Relaxed structures from a DFT study of these cases:
- the reaction BuPO3H2 → O2P(OH)Bu* + H* (by O-H scission; BuPO3H2 = butylphosphonic acid) on bare W(110)
- the reaction BuPO3H2 → C4H10O3P* + H* (by C-H scission; BuPO3H2 = butylphosphonic acid) on bare W(110)
- butylphosphonic acid adsorbed on bare W(110)

They can include metastable forms and reference structures, such as a clean host or a free molecule. Learned potentials proposed many of the starting structures, and made any amorphous part.

A slab (W64), relaxed in r2SCAN+rVV10 with the first 32 atoms held:
64
Lattice="10.9511 0 0 -3.6504 10.3248 0 0 0 30" pbc="T T F"
W 0.913 1.291 6
W 3.65 1.291 6
W 6.388 1.291 6
W 9.126 1.291 6
W 0 3.872 6
W 2.738 3.872 6
W 5.475 3.872 6
W 8.213 3.872 6
W -0.913 6.453 6
W 1.825 6.453 6
W 4.563 6.453 6
W 7.301 6.453 6
W -1.825 9.034 6
W 0.913 9.034 6
W 3.65 9.034 6
W 6.388 9.034 6
W 0 0 8.235
W 2.738 0 8.235
W 5.476 0 8.235
W 8.213 0 8.235
W -0.913 2.581 8.235
W 1.825 2.581 8.235
W 4.563 2.581 8.235
W 7.301 2.581 8.235
W -1.825 5.162 8.235
W 0.913 5.162 8.235
W 3.65 5.162 8.235
W 6.388 5.162 8.235
W -2.738 7.744 8.235
W 0 7.744 8.235
W 2.738 7.744 8.235
W 5.475 7.744 8.235
W 0.913 1.291 10.479
W 3.65 1.29 10.479
W 6.388 1.291 10.479
W 9.126 1.29 10.479
W 0 3.872 10.479
W 2.738 3.872 10.479
W 5.475 3.872 10.478
W 8.213 3.872 10.479
W -0.912 6.453 10.479
W 1.825 6.453 10.479
W 4.563 6.453 10.479
W 7.301 6.453 10.479
W -1.825 9.034 10.479
W 0.913 9.034 10.479
W 3.65 9.034 10.479
W 6.388 9.034 10.479
W 0 0 12.641
W 2.738 0 12.642
W 5.476 0 12.642
W 8.213 0.001 12.641
W -0.912 2.581 12.641
W 1.825 2.581 12.641
W 4.563 2.581 12.641
W 7.3 2.582 12.641
W -1.825 5.162 12.641
W 0.912 5.163 12.641
W 3.65 5.163 12.641
W 6.388 5.162 12.641
W -2.738 7.743 12.641
W 0 7.744 12.641
W 2.738 7.744 12.641
W 5.476 7.743 12.641

A slab (C4H11O3PW64), relaxed in r2SCAN+rVV10 with the first 32 atoms held:
83
Lattice="10.9511 0 0 -3.6504 10.3248 0 0 0 30" pbc="T T F"
W 0.913 1.291 6
W 3.65 1.291 6
W 6.388 1.291 6
W 9.126 1.291 6
W 0 3.872 6
W 2.738 3.872 6
W 5.476 3.872 6
W 8.213 3.872 6
W -0.913 6.453 6
W 1.825 6.453 6
W 4.563 6.453 6
W 7.301 6.453 6
W -1.825 9.034 6
W 0.913 9.034 6
W 3.65 9.034 6
W 6.388 9.034 6
W 0 0 8.235
W 2.738 0 8.235
W 5.476 0 8.235
W 8.213 0 8.235
W -0.913 2.581 8.235
W 1.825 2.581 8.235
W 4.563 2.581 8.235
W 7.301 2.581 8.235
W -1.825 5.162 8.235
W 0.913 5.162 8.235
W 3.65 5.162 8.235
W 6.388 5.162 8.235
W -2.738 7.744 8.235
W 0 7.744 8.235
W 2.738 7.744 8.235
W 5.476 7.744 8.235
W 0.914 1.29 10.482
W 3.651 1.289 10.475
W 6.389 1.295 10.471
W 9.126 1.291 10.479
W -0.001 3.869 10.478
W 2.739 3.869 10.477
W 5.475 3.874 10.473
W 8.212 3.872 10.48
W -0.917 6.451 10.473
W 1.825 6.453 10.474
W 4.546 6.465 10.488
W 7.299 6.451 10.475
W -1.824 9.035 10.475
W 0.932 9.024 10.485
W 3.651 9.035 10.475
W 6.391 9.034 10.477
W 0.008 0.004 12.646
W 5.481 0.014 12.62
W 8.222 0.017 12.625
W 1.824 2.574 12.647
W 4.561 2.58 12.641
W 7.3 2.587 12.638
W 0.9 5.147 12.627
W 3.644 5.142 12.623
W -1.824 5.169 12.65
W 6.388 5.167 12.642
W -2.737 7.749 12.645
W -0.016 7.725 12.622
W 5.493 7.756 12.622
W -0.906 10.316 12.648
W -0.91 2.584 12.651
W 2.738 7.738 12.81
O 2.817 7.717 14.863
H 0.65 9.349 14.992
H 0.457 6.359 15.351
H 3.578 10.143 15.846
O 0.983 9.161 15.916
P 1.854 7.865 16.024
H 6.067 10.227 16.109
O 0.922 6.61 16.183
H 8.988 1.48 16.387
H 4.734 8.107 16.678
C 9.054 0.462 16.775
C 4.032 10.132 16.845
C 4.116 8.699 17.361
H 7.014 0.392 17.487
C 2.762 7.995 17.547
H 9.525 0.503 17.76
H 2.9 6.976 17.916
H 2.127 8.523 18.262
H 4.625 8.691 18.329

A slab (C4H11O3PW64), relaxed in r2SCAN+rVV10 with the first 32 atoms held:
83
Lattice="10.9511 0 0 -3.6504 10.3248 0 0 0 30" pbc="T T F"
W 0.913 1.291 6
W 3.65 1.291 6
W 6.388 1.291 6
W 9.126 1.291 6
W 0 3.872 6
W 2.738 3.872 6
W 5.476 3.872 6
W 8.213 3.872 6
W -0.913 6.453 6
W 1.825 6.453 6
W 4.563 6.453 6
W 7.301 6.453 6
W -1.825 9.034 6
W 0.913 9.034 6
W 3.65 9.034 6
W 6.388 9.034 6
W 0 0 8.235
W 2.738 0 8.235
W 5.476 0 8.235
W 8.213 0 8.235
W -0.913 2.581 8.235
W 1.825 2.581 8.235
W 4.563 2.581 8.235
W 7.301 2.581 8.235
W -1.825 5.162 8.235
W 0.913 5.162 8.235
W 3.65 5.162 8.235
W 6.388 5.162 8.235
W -2.738 7.744 8.235
W 0 7.744 8.235
W 2.738 7.744 8.235
W 5.476 7.744 8.235
W 0.913 1.291 10.479
W 3.651 1.29 10.481
W 6.387 1.288 10.476
W 9.122 1.293 10.466
W 0 3.873 10.479
W 2.735 3.869 10.48
W 5.472 3.869 10.474
W 8.216 3.871 10.467
W -0.917 6.461 10.48
W 1.824 6.455 10.481
W 4.554 6.454 10.478
W 7.301 6.46 10.487
W -1.818 9.03 10.478
W 0.915 9.033 10.478
W 3.656 9.028 10.48
W 6.392 9.03 10.482
W 0.012 0.049 12.599
W 2.747 0.005 12.64
W 8.221 0.018 12.634
W -0.918 2.594 12.641
W 1.837 2.591 12.65
W 4.557 2.583 12.648
W 7.31 2.573 12.645
W 6.376 5.108 12.606
W 0.908 5.167 12.645
W 3.645 5.16 12.65
W 9.102 5.155 12.647
W -0.019 7.741 12.645
W 1.828 10.322 12.642
W -2.722 7.713 12.703
W 2.758 7.744 12.651
W 5.462 7.775 12.682
O 6.841 7.871 14.454
H 7.611 5.441 14.987
H 4.583 6.774 15.266
H 5.285 9.826 15.731
H 9.977 1.801 15.803
P 6.625 7.19 15.816
O 7.351 5.813 15.888
H -3.221 9.974 15.974
O 5.093 7.025 16.078
H 8.316 1.8 16.391
C 9.322 1.431 16.599
C 5.706 10.236 16.66
C 7.127 9.719 16.854
C 7.253 8.212 17.129
H -2.65 7.929 17.254
H 9.661 1.872 17.54
H 5.063 9.874 17.469
H -3.362 10.238 17.699
H 6.724 7.924 18.042

A slab (C4H11O3PW64), relaxed in r2SCAN+rVV10 with the first 32 atoms held:
83
Lattice="10.9511 0 0 -3.6504 10.3248 0 0 0 30" pbc="T T F"
W 0.913 1.291 6
W 3.65 1.291 6
W 6.388 1.291 6
W 9.126 1.291 6
W 0 3.872 6
W 2.738 3.872 6
W 5.476 3.872 6
W 8.213 3.872 6
W -0.913 6.453 6
W 1.825 6.453 6
W 4.563 6.453 6
W 7.301 6.453 6
W -1.825 9.034 6
W 0.913 9.034 6
W 3.65 9.034 6
W 6.388 9.034 6
W 0 0 8.235
W 2.738 0 8.235
W 5.476 0 8.235
W 8.213 0 8.235
W -0.913 2.581 8.235
W 1.825 2.581 8.235
W 4.563 2.581 8.235
W 7.301 2.581 8.235
W -1.825 5.162 8.235
W 0.913 5.162 8.235
W 3.65 5.162 8.235
W 6.388 5.162 8.235
W -2.738 7.744 8.235
W 0 7.744 8.235
W 2.738 7.744 8.235
W 5.476 7.744 8.235
W 0.912 1.291 10.48
W 3.65 1.29 10.479
W 6.392 1.288 10.466
W 9.127 1.293 10.475
W -0.002 3.874 10.477
W 2.731 3.876 10.479
W 5.472 3.876 10.483
W 8.209 3.878 10.48
W 1.831 6.445 10.48
W 4.563 6.445 10.487
W -0.911 6.451 10.481
W 7.31 6.452 10.478
W -1.823 9.036 10.48
W 0.912 9.033 10.479
W 3.647 9.035 10.466
W 6.391 9.037 10.474
W 0.006 0 12.649
W 8.204 0.007 12.646
W 4.551 2.532 12.602
W 1.817 2.576 12.641
W 7.292 2.562 12.635
W 10.036 2.584 12.64
W 0.932 5.165 12.645
W -2.732 7.749 12.649
W 0.005 7.74 12.645
W 2.762 7.751 12.645
W 5.488 7.799 12.604
W -0.925 10.315 12.65
W 1.829 10.312 12.641
W 6.401 5.131 12.683
W 3.637 5.191 12.704
W 9.107 5.163 12.651
O 5.031 5.052 14.46
H 4.224 7.491 15.029
H 7.253 6.231 15.211
H 6.79 3.231 15.752
P 5.242 5.743 15.818
H 5.999 0.847 15.893
O 4.435 7.073 15.92
H 4.374 2.874 16.024
O 6.768 5.991 16.043
H 7.642 1.029 16.498
C 6.602 1.302 16.684
C 6.42 2.813 16.698
C 4.958 3.199 16.894
C 4.697 4.693 17.144
H 3.628 4.886 17.26
H 7.034 3.262 17.487
H 6.298 0.859 17.636
H 4.551 2.656 17.753
H 5.194 5.041 18.055

A slab (C4H11O3PW64), relaxed in r2SCAN+rVV10 with the first 32 atoms held:
83
Lattice="10.9511 0 0 -3.6504 10.3248 0 0 0 30" pbc="T T F"
W 0.913 1.291 6
W 3.65 1.291 6
W 6.388 1.291 6
W 9.126 1.291 6
W 0 3.872 6
W 2.738 3.872 6
W 5.476 3.872 6
W 8.213 3.872 6
W -0.913 6.453 6
W 1.825 6.453 6
W 4.563 6.453 6
W 7.301 6.453 6
W -1.825 9.034 6
W 0.913 9.034 6
W 3.65 9.034 6
W 6.388 9.034 6
W 0 0 8.235
W 2.738 0 8.235
W 5.476 0 8.235
W 8.213 0 8.235
W -0.913 2.581 8.235
W 1.825 2.581 8.235
W 4.563 2.581 8.235
W 7.301 2.581 8.235
W -1.825 5.162 8.235
W 0.913 5.162 8.235
W 3.65 5.162 8.235
W 6.388 5.162 8.235
W -2.738 7.744 8.235
W 0 7.744 8.235
W 2.738 7.744 8.235
W 5.476 7.744 8.235
W 0.915 1.292 10.476
W 3.652 1.289 10.483
W 6.387 1.29 10.475
W 9.126 1.296 10.472
W -0.001 3.873 10.479
W 2.738 3.871 10.479
W 5.477 3.87 10.477
W 8.214 3.875 10.476
W -0.915 6.452 10.473
W 1.822 6.451 10.472
W 4.562 6.452 10.475
W 7.283 6.466 10.488
W -1.821 9.033 10.475
W 0.914 9.034 10.476
W 3.665 9.02 10.484
W 6.388 9.034 10.473
W 0.01 0.016 12.623
W 2.745 0.002 12.646
W 8.223 0.022 12.618
W 4.562 2.572 12.646
W 7.295 2.58 12.646
W 3.637 5.148 12.624
W 6.38 5.143 12.623
W 0.906 5.16 12.639
W 9.122 5.162 12.642
W 0.002 7.746 12.641
W 2.725 7.736 12.622
W -2.722 7.757 12.622
W 1.823 2.577 12.65
W 10.032 2.579 12.65
W 1.837 10.322 12.652
W 5.477 7.747 12.808
O 5.488 7.688 14.859
H 9.631 0.077 15.009
H 3.25 9.148 15.366
H 8.025 8.026 15.715
O 5.996 9.987 15.918
H -1.752 5.823 16.025
P 5.234 8.623 16.024
H -0.648 7.184 16.189
O 3.696 8.888 16.205
H 6.722 6.131 16.638
C -1.515 6.697 16.64
C -2.703 7.643 16.72
C 7.017 6.952 17.299
H -2.449 8.521 17.324
C 5.803 7.868 17.531
H -1.226 6.339 17.632
H 4.962 7.301 17.936
H 6.032 8.672 18.235
H 7.274 6.502 18.262

A slab (C4H11O3PW64), relaxed in r2SCAN+rVV10 with the first 32 atoms held:
83
Lattice="10.9511 0 0 -3.6504 10.3248 0 0 0 30" pbc="T T F"
W 0.913 1.291 6
W 3.65 1.291 6
W 6.388 1.291 6
W 9.126 1.291 6
W 0 3.872 6
W 2.738 3.872 6
W 5.476 3.872 6
W 8.213 3.872 6
W -0.913 6.453 6
W 1.825 6.453 6
W 4.563 6.453 6
W 7.301 6.453 6
W -1.825 9.034 6
W 0.913 9.034 6
W 3.65 9.034 6
W 6.388 9.034 6
W 0 0 8.235
W 2.738 0 8.235
W 5.476 0 8.235
W 8.213 0 8.235
W -0.913 2.581 8.235
W 1.825 2.581 8.235
W 4.563 2.581 8.235
W 7.301 2.581 8.235
W -1.825 5.162 8.235
W 0.913 5.162 8.235
W 3.65 5.162 8.235
W 6.388 5.162 8.235
W -2.738 7.744 8.235
W 0 7.744 8.235
W 2.738 7.744 8.235
W 5.476 7.744 8.235
W 0.913 1.292 10.474
W 3.649 1.291 10.48
W 6.387 1.289 10.477
W 9.127 1.288 10.476
W -0.017 3.883 10.488
W 2.735 3.871 10.474
W 5.471 3.87 10.469
W 8.213 3.871 10.474
W 7.319 6.441 10.487
W -0.913 6.453 10.477
W 1.828 6.452 10.476
W 4.564 6.454 10.475
W -1.825 9.037 10.472
W 0.914 9.035 10.48
W 3.652 9.034 10.482
W 6.389 9.032 10.476
W 2.737 0.004 12.642
W 1.822 2.583 12.642
W 4.561 2.585 12.64
W 7.289 2.569 12.624
W 10.032 2.562 12.622
W 6.376 5.148 12.617
W 0.933 5.176 12.622
W 3.652 5.167 12.644
W 2.747 7.747 12.646
W -2.732 7.761 12.627
W 0.011 7.761 12.625
W 4.562 10.317 12.644
W 7.299 10.321 12.642
W 5.476 0.002 12.651
W 5.483 7.735 12.65
W -1.822 5.159 12.806
O -1.712 5.194 14.884
H 6.924 6.475 15.007
H 6.96 3.355 15.639
H 9.365 2.52 15.652
H 7.481 0.922 15.83
H 9.824 0.029 15.884
O 7.167 6.239 15.951
P 8.317 5.186 16.078
C 7.663 3.58 16.453
C 8.741 2.497 16.556
C 8.132 1.107 16.695
C 9.193 0.02 16.777
H 5.092 9.353 16.847
H -1.295 6.375 17.274
H 9.404 2.709 17.4
H 7.071 3.662 17.37
O -1.836 5.582 17.38
H 9.841 0.161 17.646
H 7.485 1.076 17.579

A slab (C4H11O3PW64), relaxed in r2SCAN+rVV10 with the first 32 atoms held:
83
Lattice="10.9511 0 0 -3.6504 10.3248 0 0 0 30" pbc="T T F"
W 0.913 1.291 6
W 3.65 1.291 6
W 6.388 1.291 6
W 9.126 1.291 6
W 0 3.872 6
W 2.738 3.872 6
W 5.476 3.872 6
W 8.213 3.872 6
W -0.913 6.453 6
W 1.825 6.453 6
W 4.563 6.453 6
W 7.301 6.453 6
W -1.825 9.034 6
W 0.913 9.034 6
W 3.65 9.034 6
W 6.388 9.034 6
W 0 0 8.235
W 2.738 0 8.235
W 5.476 0 8.235
W 8.213 0 8.235
W -0.913 2.581 8.235
W 1.825 2.581 8.235
W 4.563 2.581 8.235
W 7.301 2.581 8.235
W -1.825 5.162 8.235
W 0.913 5.162 8.235
W 3.65 5.162 8.235
W 6.388 5.162 8.235
W -2.738 7.744 8.235
W 0 7.744 8.235
W 2.738 7.744 8.235
W 5.476 7.744 8.235
W 0.913 1.291 10.478
W 3.65 1.289 10.48
W 6.388 1.29 10.475
W 9.125 1.293 10.476
W -0.001 3.872 10.482
W 2.737 3.87 10.477
W 5.477 3.868 10.475
W 8.214 3.872 10.476
W -0.915 6.453 10.477
W 1.822 6.452 10.476
W 4.565 6.453 10.473
W 7.284 6.468 10.484
W -1.824 9.034 10.475
W 0.913 9.036 10.473
W 3.67 9.024 10.482
W 6.39 9.035 10.472
W 0.011 0.016 12.624
W 2.744 0.005 12.643
W 8.219 0.013 12.617
W -0.908 2.59 12.644
W 7.303 2.582 12.646
W 3.637 5.141 12.626
W 6.375 5.143 12.619
W 9.12 5.164 12.645
W -0.006 7.746 12.641
W 2.717 7.727 12.612
W -2.734 7.754 12.623
W 1.829 10.323 12.64
W 1.831 2.587 12.652
W 4.568 2.579 12.654
W 0.909 5.163 12.656
W 5.474 7.732 12.812
H 2.879 6.495 14.95
O 5.409 7.773 14.866
H 5.336 5 15.368
O 3.195 6.85 15.832
H 3.5 9.561 15.79
P 4.748 6.99 15.987
H 8.165 1.505 16.127
O 5.391 5.567 16.171
H 6.417 1.533 16.336
H 5.809 9.67 16.696
C 7.346 1.142 16.756
C 3.678 9.946 16.803
C 4.983 9.377 17.351
H 2.837 9.594 17.41
C 5.002 7.849 17.522
H 7.475 1.569 17.754
H 5.968 7.513 17.908
H 4.232 7.51 18.219
H 5.189 9.819 18.331

A slab (C4H11O3PW64), relaxed in r2SCAN+rVV10 with the first 32 atoms held:
83
Lattice="10.9511 0 0 -3.6504 10.3248 0 0 0 30" pbc="T T F"
W 0.913 1.291 6
W 3.65 1.291 6
W 6.388 1.291 6
W 9.126 1.291 6
W 0 3.872 6
W 2.738 3.872 6
W 5.476 3.872 6
W 8.213 3.872 6
W -0.913 6.453 6
W 1.825 6.453 6
W 4.563 6.453 6
W 7.301 6.453 6
W -1.825 9.034 6
W 0.913 9.034 6
W 3.65 9.034 6
W 6.388 9.034 6
W 0 0 8.235
W 2.738 0 8.235
W 5.476 0 8.235
W 8.213 0 8.235
W -0.913 2.581 8.235
W 1.825 2.581 8.235
W 4.563 2.581 8.235
W 7.301 2.581 8.235
W -1.825 5.162 8.235
W 0.913 5.162 8.235
W 3.65 5.162 8.235
W 6.388 5.162 8.235
W -2.738 7.744 8.235
W 0 7.744 8.235
W 2.738 7.744 8.235
W 5.476 7.744 8.235
W 0.917 1.29 10.477
W 3.654 1.289 10.471
W 6.401 1.285 10.48
W 9.124 1.296 10.477
W -0.003 3.871 10.481
W 2.738 3.869 10.48
W 5.477 3.873 10.473
W 8.211 3.874 10.478
W 1.815 6.444 10.465
W -0.916 6.452 10.47
W 4.55 6.462 10.494
W 7.292 6.454 10.474
W -1.822 9.034 10.459
W 0.925 9.025 10.473
W 3.654 9.03 10.501
W 6.384 9.039 10.485
W 0.057 0.034 12.605
W 2.757 0.005 12.631
W 5.475 0.01 12.625
W 4.591 2.572 12.636
W 7.317 2.569 12.642
W 10.034 2.589 12.642
W 3.659 5.134 12.646
W 0.882 5.152 12.638
W 6.369 5.177 12.646
W 9.115 5.163 12.64
W -0.015 7.734 12.615
W -2.731 7.76 12.628
W 8.204 0.014 12.7
W 1.838 2.581 12.667
W 2.666 7.726 12.745
W 5.538 7.757 12.669
H 2.168 4.272 13.751
O 5.038 9.005 14.454
O 2.808 7.868 14.827
H 5.126 6.409 15.344
H 1.692 10.236 15.255
P 4.115 8.287 15.485
H 5.387 2.415 15.572
H 7.513 0.905 15.877
H 3.805 1.73 15.954
O 4.889 7.042 16.058
C 5.461 0.361 16.257
C 4.851 1.752 16.263
C 6.933 0.38 16.646
C 3.894 9.324 16.914
H 1.254 10.024 16.93
H 4.906 2.203 17.258
H 4.891 9.417 17.352
H 7.048 0.965 17.564
H 3.283 8.754 17.621

A slab (C4H11O3PW64), relaxed in r2SCAN+rVV10 with the first 32 atoms held:
83
Lattice="10.9511 0 0 -3.6504 10.3248 0 0 0 30" pbc="T T F"
W 0.913 1.291 6
W 3.65 1.291 6
W 6.388 1.291 6
W 9.126 1.291 6
W 0 3.872 6
W 2.738 3.872 6
W 5.476 3.872 6
W 8.213 3.872 6
W -0.913 6.453 6
W 1.825 6.453 6
W 4.563 6.453 6
W 7.301 6.453 6
W -1.825 9.034 6
W 0.913 9.034 6
W 3.65 9.034 6
W 6.388 9.034 6
W 0 0 8.235
W 2.738 0 8.235
W 5.476 0 8.235
W 8.213 0 8.235
W -0.913 2.581 8.235
W 1.825 2.581 8.235
W 4.563 2.581 8.235
W 7.301 2.581 8.235
W -1.825 5.162 8.235
W 0.913 5.162 8.235
W 3.65 5.162 8.235
W 6.388 5.162 8.235
W -2.738 7.744 8.235
W 0 7.744 8.235
W 2.738 7.744 8.235
W 5.476 7.744 8.235
W 0.899 1.287 10.464
W 3.637 1.302 10.48
W 6.383 1.291 10.478
W 9.119 1.289 10.474
W 0.015 3.863 10.495
W 2.727 3.884 10.478
W 5.479 3.871 10.469
W 8.223 3.865 10.48
W -0.892 6.442 10.48
W 1.828 6.46 10.465
W 4.568 6.455 10.475
W 7.304 6.45 10.475
W -1.825 9.033 10.467
W 0.913 9.036 10.476
W 3.652 9.038 10.48
W 6.387 9.029 10.478
W 7.285 2.569 12.635
W 3.668 5.187 12.596
W 6.398 5.163 12.642
W 9.112 5.176 12.604
W 0.02 7.743 12.642
W 2.766 7.75 12.63
W 5.486 7.741 12.649
W 8.209 7.742 12.64
W -0.933 10.316 12.628
W 4.553 10.314 12.646
W 7.297 10.297 12.605
W 1.833 2.552 12.714
W 4.577 2.589 12.65
W 10.034 2.573 12.691
W 1.84 10.322 12.66
W 0.921 5.176 12.769
H 0.337 9.423 13.738
H 4.159 2.535 14.841
O 0.787 5.002 14.886
C 1.996 2.533 15.001
O -0.637 2.77 15.025
H 1.74 1.528 15.351
P 0.706 3.591 15.441
H 3.492 4.06 15.426
C 3.369 2.973 15.506
H 9.496 3.07 15.453
H 5.876 2.455 16.526
H 3.636 1.404 16.942
C 3.748 2.492 16.905
O 0.445 3.777 17.011
H 5.305 3.969 17.227
C 5.179 2.883 17.251
H 0.474 4.709 17.261
H 3.043 2.906 17.633
H 5.46 2.531 18.245

A slab (C4H11O3PW64), relaxed in r2SCAN+rVV10 with the first 32 atoms held:
83
Lattice="10.9511 0 0 -3.6504 10.3248 0 0 0 30" pbc="T T F"
W 0.913 1.291 6
W 3.65 1.291 6
W 6.388 1.291 6
W 9.126 1.291 6
W 0 3.872 6
W 2.738 3.872 6
W 5.476 3.872 6
W 8.213 3.872 6
W -0.913 6.453 6
W 1.825 6.453 6
W 4.563 6.453 6
W 7.301 6.453 6
W -1.825 9.034 6
W 0.913 9.034 6
W 3.65 9.034 6
W 6.388 9.034 6
W 0 0 8.235
W 2.738 0 8.235
W 5.476 0 8.235
W 8.213 0 8.235
W -0.913 2.581 8.235
W 1.825 2.581 8.235
W 4.563 2.581 8.235
W 7.301 2.581 8.235
W -1.825 5.162 8.235
W 0.913 5.162 8.235
W 3.65 5.162 8.235
W 6.388 5.162 8.235
W -2.738 7.744 8.235
W 0 7.744 8.235
W 2.738 7.744 8.235
W 5.476 7.744 8.235
W 0.915 1.292 10.478
W 3.651 1.29 10.482
W 6.387 1.29 10.473
W 9.126 1.295 10.472
W 0 3.873 10.48
W 2.738 3.872 10.479
W 5.477 3.87 10.476
W 8.214 3.874 10.474
W -0.915 6.452 10.473
W 1.822 6.452 10.471
W 4.563 6.451 10.474
W 7.283 6.465 10.489
W -1.822 9.033 10.476
W 0.914 9.035 10.474
W 3.667 9.019 10.484
W 6.389 9.034 10.474
W 0.01 0.017 12.625
W 2.745 0.002 12.647
W 8.226 0.023 12.62
W 4.562 2.572 12.643
W 7.295 2.579 12.642
W 3.638 5.149 12.625
W 6.381 5.142 12.624
W 0.907 5.161 12.639
W 9.124 5.161 12.64
W 0.001 7.747 12.642
W 2.724 7.735 12.619
W -2.72 7.756 12.622
W 1.836 10.322 12.646
W 1.823 2.578 12.651
W 10.033 2.579 12.65
W 5.482 7.746 12.814
O 5.504 7.714 14.867
H 3.204 9.174 15.009
H 9.647 0.047 15.25
H 4.006 5.836 15.776
H 5.703 3.983 15.922
O 3.508 8.916 15.924
P 5.036 8.589 16.013
H 6.455 5.553 16.146
O 5.871 9.915 16.117
C 5.742 4.85 16.586
C 4.36 5.467 16.748
H 3.646 4.696 17.049
H 6.145 4.515 17.547
H 6.301 7.446 17.59
C 5.255 7.765 17.568
C 4.292 6.587 17.788
H 3.272 6.975 17.84
H 5.132 8.519 18.349
H 4.522 6.171 18.774
